Relaxed crystal structures

Na3ScV2O8 (P-3), relaxed in r2SCAN:
{"group": "P-3", "cell": {"a": 5.562, "c": 6.89}, "sites": [["Na", "1a", 0, 0, 0], ["Na", "2d", "1/3", "2/3", 0.3303], ["Sc", "1b", 0, 0, 0.5], ["V", "2d", "1/3", "2/3", 0.7716], ["O", "2d", "1/3", "2/3", 0.0095], ["O", "6g", 0.2379, 0.3403, 0.6804]]}

Na3ScV2O8 (P-3m1), relaxed in r2SCAN:
{"group": "P-3m1", "cell": {"a": 5.639, "c": 6.78}, "sites": [["Na", "1a", 0, 0, 0], ["Na", "2d", "1/3", "2/3", 0.3452], ["Sc", "1b", 0, 0, 0.5], ["V", "2d", "1/3", "2/3", 0.7823], ["O", "2d", "1/3", "2/3", 1.0246], ["O", "6i", 0.1696, 0.8304, 0.6853]]}

Na3ScV2O8 (C2/m), relaxed in r2SCAN:
{"group": "C2/m", "cell": {"a": 9.046, "b": 5.744, "c": 7.034, "beta": 90.99}, "sites": [["Na", "2a", 0, 0, 0], ["Na", "4i", 0.315, 0, 0.7607], ["Sc", "2c", 0, 0, 0.5], ["V", "4i", 0.3508, 0, 0.2715], ["O", "4i", 0.2271, 0, 0.4522], ["O", "4i", 0.2553, 0, 0.069], ["O", "8j", 0.0368, 0.2539, 0.7159]]}

K3LaV2O8 (C2/m), relaxed in r2SCAN:
{"group": "C2/m", "cell": {"a": 9.873, "b": 6.049, "c": 8.014, "beta": 89.39}, "sites": [["K", "2a", 0, 0, 0], ["K", "4i", 0.309, 0, 0.7793], ["La", "2c", 0, 0, 0.5], ["V", "4i", 0.3493, 0, 0.2787], ["O", "4i", 0.2414, 0, 0.4471], ["O", "4i", 0.2564, 0, 0.1058], ["O", "8j", 0.0484, 0.2662, 0.7183]]}

K3InV2O8 (P-3m1), relaxed in r2SCAN:
{"group": "P-3m1", "cell": {"a": 5.795, "c": 7.443}, "sites": [["K", "1a", 0, 0, 0], ["K", "2d", "1/3", "2/3", 0.3192], ["In", "1b", 0, 0, 0.5], ["V", "2d", "1/3", "2/3", 0.7545], ["O", "2d", "1/3", "2/3", 0.9753], ["O", "6i", 0.1715, 0.8285, 0.6734]]}

K3GaV2O8 (P-3m1), relaxed in r2SCAN:
{"group": "P-3m1", "cell": {"a": 5.609, "c": 7.369}, "sites": [["K", "1a", 0, 0, 0], ["K", "2d", "1/3", "2/3", 0.311], ["Ga", "1b", 0, 0, 0.5], ["V", "2d", "1/3", "2/3", 0.7386], ["O", "2d", "1/3", "2/3", 0.9619], ["O", "6i", 0.1655, 0.8345, 0.6586]]}
